Relaxed surfaces of RhSiP (Pmn21)

Miller indices refer to the conventional cell with roughly a = 2.9 Å, b = 5.3 Å, c = 5.9 Å. A slab's termination, or an adsorbate's site, needn't be the most stable one. Unless it was free, the lattice is the bulk crystal's, which may come from another functional.

A (110) slab (10 P, 10 Rh and 10 Si atoms), relaxed in r2SCAN:
30
Lattice="5.9829 0 0 0 6.0353 0 0 0 25.1039" pbc="T T F"
P 3.74 3.099 7.116
Si 5.166 0.075 7.478
Rh 5.91 2.305 7.677
Rh 3.001 5.261 7.655
P 0.76 4.501 7.781
Si 2.217 1.575 7.888
P 3.757 4.553 9.632
Si 5.253 1.548 9.737
Rh 0.047 3.896 10.011
Rh 3.013 0.725 10.115
Si 2.249 3.021 10.419
P 0.783 0.015 10.527
Si 5.226 2.883 12.13
P 3.733 5.874 12.168
Rh 3.006 2.082 12.552
Rh 0.015 5.125 12.552
P 0.742 1.334 12.936
Si 2.235 4.324 12.974
P 3.774 1.157 14.577
Si 5.24 4.186 14.685
Rh 0.021 0.447 14.989
Rh 3.038 3.311 15.093
Si 2.262 5.659 15.367
P 0.765 2.654 15.472
Si 5.209 5.633 17.216
P 3.752 2.706 17.323
Rh 0.009 1.946 17.449
Rh 2.919 4.903 17.427
Si 2.174 1.097 17.626
P 0.749 4.108 17.988

A (001) slab (6 P, 6 Rh and 6 Si atoms), relaxed in r2SCAN with the first 8 atoms held:
18
Lattice="2.8123 0 0 0 5.34 0 0 0 30.8003" pbc="T T F"
P 1.406 2.205 11.665
Si 0 4.871 13.153
Rh 1.406 1.374 13.929
P 0 3.135 14.656
Si 1.406 0.469 16.144
Rh 0 3.966 16.92
P 1.406 2.205 17.647
Si 0 4.871 19.136
Si 0 4.92 7.255
Rh 1.406 1.358 8.067
P 0 3.156 8.633
Si 1.406 0.463 10.19
Rh 0 3.977 10.94
Rh 1.406 1.359 19.92
P 0 3.105 20.619
Si 1.406 0.422 22.127
Rh 0 3.83 22.734
P 1.406 2.136 23.632

A (011) slab (16 P, 16 Rh and 16 Si atoms), relaxed in r2SCAN with the first 22 atoms held:
48
Lattice="5.6245 0 0 0 8.0194 0 0 0 30.2757" pbc="T T F"
P 1.406 0.006 12.158
P 4.218 0.006 12.158
Rh 0 1.721 12.988
Rh 2.812 1.721 12.988
Rh 1.406 5.783 13.046
Rh 4.218 5.783 13.046
Si 1.406 3.527 13.846
Si 4.218 3.527 13.846
P 0 6.413 14.844
P 2.812 6.413 14.844
Si 0 0.671 15.138
Si 2.812 0.671 15.138
P 1.406 3.562 16.142
P 4.218 3.562 16.142
Rh 1.406 1.319 17.03
Rh 4.218 1.319 17.03
Rh 0 5.277 16.972
Rh 2.812 5.277 16.972
Si 1.406 7.083 17.83
Si 4.218 7.083 17.83
P 0 1.949 18.828
P 2.812 1.949 18.828
Si 0 0.543 8.089
P 1.363 4.414 8.353
P 4.262 4.414 8.353
Rh 0 6.21 9.022
Rh 1.37 2.265 9.115
Rh 4.255 2.265 9.115
Rh 2.812 6.039 9.108
Si 1.541 7.96 9.896
Si 4.083 7.96 9.896
P 2.812 2.837 10.841
P 0 2.86 10.851
Si 0 5.127 11.162
Si 2.812 5.059 11.204
Si 0 4.243 19.134
Si 2.812 4.241 19.139
P 1.458 7.167 20.096
P 4.167 7.167 20.096
Rh 0 0.742 20.913
Rh 2.812 0.887 20.918
Rh 1.403 4.966 21.028
Rh 4.221 4.966 21.028
Si 1.365 2.664 21.643
Si 4.259 2.664 21.643
P 0 6.593 22.213
Si 2.812 6.449 22.522
P 2.812 4.134 22.953

A (100) slab (20 P, 20 Rh and 20 Si atoms), relaxed in r2SCAN:
60
Lattice="5.9829 0 0 0 10.68 0 0 0 28.4013" pbc="T T F"
P 3.748 7.585 6.987
Rh 5.91 6.655 7.182
Si 2.192 6.008 7.392
P 0.753 8.394 8.39
Si 5.22 4.916 8.571
Rh 3.021 9.096 8.608
Rh 2.975 4.128 8.666
P 0.812 3.22 8.781
Si 5.166 10.043 8.779
P 3.717 2.161 9.794
Si 2.208 0.39 9.856
Rh 5.953 1.247 9.901
Rh 0.044 6.811 10.03
Si 2.29 5.855 10.06
P 3.798 7.58 10.068
P 0.765 3.125 11.215
Si 5.251 4.862 11.335
Rh 3.049 3.908 11.38
Rh 2.986 9.336 11.427
P 0.732 8.516 11.463
Si 5.203 10.248 11.465
Si 2.239 0.507 12.778
Rh 0.029 1.426 12.791
P 3.762 2.221 12.782
Si 2.224 5.769 12.787
Rh 0.005 6.675 12.801
P 3.716 7.529 12.802
P 0.745 3.139 14.229
Rh 3.008 3.968 14.198
Si 5.228 4.883 14.226
P 0.745 8.479 14.172
Rh 3.008 9.308 14.204
Si 5.228 10.223 14.175
Si 2.224 0.429 15.614
Rh 0.005 1.335 15.6
P 3.716 2.189 15.6
Si 2.239 5.847 15.624
Rh 0.029 6.766 15.61
P 3.762 7.561 15.62
P 0.732 3.176 16.939
Si 5.203 4.908 16.937
Rh 2.986 3.996 16.974
Rh 3.049 9.248 17.022
Si 5.251 10.202 17.066
P 0.765 8.465 17.186
Si 2.29 0.515 18.341
P 3.798 2.24 18.333
Rh 0.044 1.471 18.371
Si 2.208 5.73 18.546
Rh 5.953 6.587 18.5
P 3.717 7.501 18.608
Si 5.166 4.703 19.622
P 0.812 8.56 19.621
Rh 2.975 9.468 19.736
Rh 3.021 3.756 19.793
Si 5.22 10.256 19.83
P 0.753 3.054 20.011
Si 2.192 0.668 21.009
Rh 5.91 1.315 21.219
P 3.748 2.245 21.415
